Relaxed point defects in Ti2Si (I4/mcm)

Each is one defect in a periodic cell, named by the atoms that it adds and removes. Nearby atoms may have rearranged, and its site needn't be the most stable one. Unless it was free, the lattice is the bulk crystal's, which may come from another functional.

Ir in place of one Ti atom (IrSi16Ti31, net moment 1 μB), relaxed in r2SCAN:
48
Lattice="0 0 9.8385 6.134 -6.134 -4.9193 6.134 6.134 4.9193" pbc="T T T"
Si 6.125 -6.124 -3.694
Ti 7.079 -4.018 -2.435
Si 3.066 -3.061 -1.229
Si 9.196 -3.068 -1.229
Ti 5.176 -4.025 0
Ti 7.071 -2.13 0
Ti 4.013 -0.946 0
Ti 10.138 -0.945 0
Si 3.066 -3.061 1.229
Si 9.196 -3.068 1.229
Si 6.133 -0.005 1.229
Ti 7.079 -4.018 2.435
Ti 5.183 -2.122 2.435
Ti 8.254 -0.947 2.435
Ti 2.116 -0.951 2.46
Ti 3.991 0.924 2.46
Ti 10.153 0.952 2.474
Ti 7.089 2.107 2.464
Si 6.125 -6.124 3.694
Si 3.077 -3.076 3.694
Si 9.172 -3.046 3.697
Si 0.006 -0.001 3.69
Si 6.155 -0.029 3.697
Ti 5.265 -3.936 4.919
Ir 7.138 -2.063 4.919
Ti 4.028 -0.959 4.919
Ti 10.158 -0.934 4.919
Ti 2.121 0.946 4.919
Ti 8.267 0.957 4.919
Ti 5.184 2.085 4.919
Ti 7.072 4.014 4.919
Si 3.077 -3.076 6.145
Si 9.172 -3.046 6.141
Si 0.006 -0.001 6.148
Si 6.155 -0.029 6.141
Ti 5.183 -2.122 7.404
Ti 2.116 -0.951 7.379
Ti 8.254 -0.947 7.404
Ti 3.991 0.924 7.379
Ti 10.153 0.952 7.365
Ti 7.089 2.107 7.375
Ti 5.174 4.022 7.383
Si 6.133 -0.005 8.609
Ti 8.256 0.937 9.839
Ti 2.108 0.961 9.839
Ti 5.152 2.117 9.839
Ti 7.081 4.005 9.839
Ti 5.174 4.022 12.294

Ir in place of one Si atom (IrSi15Ti32), relaxed in r2SCAN:
48
Lattice="0 0 9.8385 6.134 -6.134 -4.9193 6.134 6.134 4.9193" pbc="T T T"
Ti 7.082 -4.011 -2.418
Si 3.071 -3.063 -1.23
Ti 5.191 -4.006 -0.004
Ti 7.084 -2.121 0.002
Ti 4.018 -0.946 -0.003
Ti 10.145 -0.948 -0.042
Si 3.059 -3.059 1.23
Ir 0 0 1.23
Si 6.134 0 1.23
Ti 7.077 -4.006 2.464
Ti 5.184 -2.121 2.458
Ti 2.123 -0.948 2.502
Ti 8.25 -0.946 2.463
Ti 4.018 0.946 2.463
Ti 10.145 0.948 2.502
Ti 7.084 2.121 2.458
Si 9.197 -3.063 3.689
Si 0 0 3.702
Si 6.134 0 3.689
Si 3.071 3.063 3.689
Ti 5.186 -4.011 4.877
Ti 7.08 -2.116 4.916
Ti 4.013 -0.95 4.921
Ti 10.14 -0.943 4.915
Ti 2.128 0.943 4.915
Ti 8.255 0.95 4.921
Ti 5.188 2.116 4.916
Ti 7.082 4.011 4.877
Si 3.075 -3.075 6.149
Si 0 0 6.149
Si 6.134 0 6.149
Si 3.075 3.075 6.149
Ti 5.188 -2.116 7.382
Ti 8.255 -0.95 7.377
Ti 2.128 -0.943 7.383
Ti 10.14 0.943 7.383
Ti 4.013 0.95 7.377
Ti 7.08 2.116 7.382
Ti 5.186 4.011 7.421
Si 0 0 8.596
Si 6.134 0 8.609
Si 9.197 3.063 8.609
Ti 2.123 0.948 9.796
Ti 8.25 0.946 9.835
Ti 5.184 2.121 9.84
Ti 7.077 4.006 9.834
Si 3.059 3.059 11.068
Ti 5.191 4.006 12.302
